Relaxed point defects in Mo3Te4Cs2 (Pm-3m)

Each is one defect in a periodic cell, named by the atoms that it adds and removes. Nearby atoms may have rearranged, and its site needn't be the most stable one. Unless it was free, the lattice is the bulk crystal's, which may come from another functional.

One Te vacancy (Cs16Mo24Te31), relaxed in r2SCAN:
71
Lattice="8.6973 -8.6973 -8.6973 8.6973 8.6973 -8.6973 8.6973 8.6973 8.6973" pbc="T T T"
Te 10.666 -1.99 -10.665
Te 15.427 1.969 -10.687
Te 10.686 1.932 -10.64
Mo 8.734 -6.89 -8.66
Mo 8.698 -1.887 -8.697
Mo 10.567 -0.043 -8.686
Mo 15.551 0.013 -8.717
Mo 8.721 1.827 -8.674
Mo 17.406 1.87 -8.74
Cs 13.008 4.373 -8.693
Mo 8.701 6.845 -8.694
Mo 17.375 6.854 -8.684
Mo 8.734 8.734 -6.89
Mo 8.709 -0.043 -6.827
Te 15.451 1.989 -6.765
Mo 17.352 8.709 -6.827
Te 6.794 -6.684 -6.684
Te 6.73 -1.99 -6.728
Te 10.67 -2.029 -6.725
Te 6.754 1.932 -6.709
Te 10.685 1.916 -6.71
Te 15.404 6.73 -6.728
Te 10.71 6.794 -6.684
Te 19.327 6.754 -6.709
Cs 8.701 4.373 -4.386
Cs 21.767 8.701 -4.386
Cs 8.698 -4.3 -4.3
Cs 13.063 0.021 -4.331
Cs 13.059 4.329 -4.336
Cs 17.399 4.311 -4.324
Cs 13.095 8.698 -4.3
Te 6.724 -1.964 -1.964
Te 6.707 1.969 -1.967
Te 15.42 1.96 -1.975
Te 6.733 6.733 -1.974
Te 10.666 6.73 -1.99
Te 15.431 6.724 -1.964
Te 10.67 10.67 -2.029
Te 10.659 -1.941 -1.941
Te 2.013 2.013 -1.903
Te 10.63 1.989 -1.943
Mo 8.698 8.698 -1.887
Te 15.454 10.659 -1.941
Mo 8.678 0.013 -1.844
Mo 17.408 8.678 -1.844
Mo 1.807 0.037 0.037
Mo 6.81 0 0
Mo 10.524 0.024 0.024
Mo 15.542 0.004 0.004
Mo 8.655 1.87 0.012
Cs 13.07 4.311 0.004
Cs 4.398 4.398 0.001
Mo 8.711 6.854 -0.019
Mo 10.567 8.709 -0.043
Mo 15.551 8.678 0.013
Cs 13.063 13.063 0.021
Mo 8.721 8.721 1.827
Te 10.686 6.754 1.932
Te 10.685 10.685 1.916
Te 6.669 1.973 1.973
Te 10.613 1.987 1.987
Te 6.757 6.757 1.962
Te 15.42 15.42 1.96
Cs 13.059 13.059 4.329
Cs 8.718 4.366 4.366
Cs 13.026 4.361 4.361
Cs 13.008 8.701 4.373
Cs 4.487 4.487 4.487
Te 6.735 6.735 6.735
Te 10.658 6.723 6.723
Mo 8.701 8.701 6.845
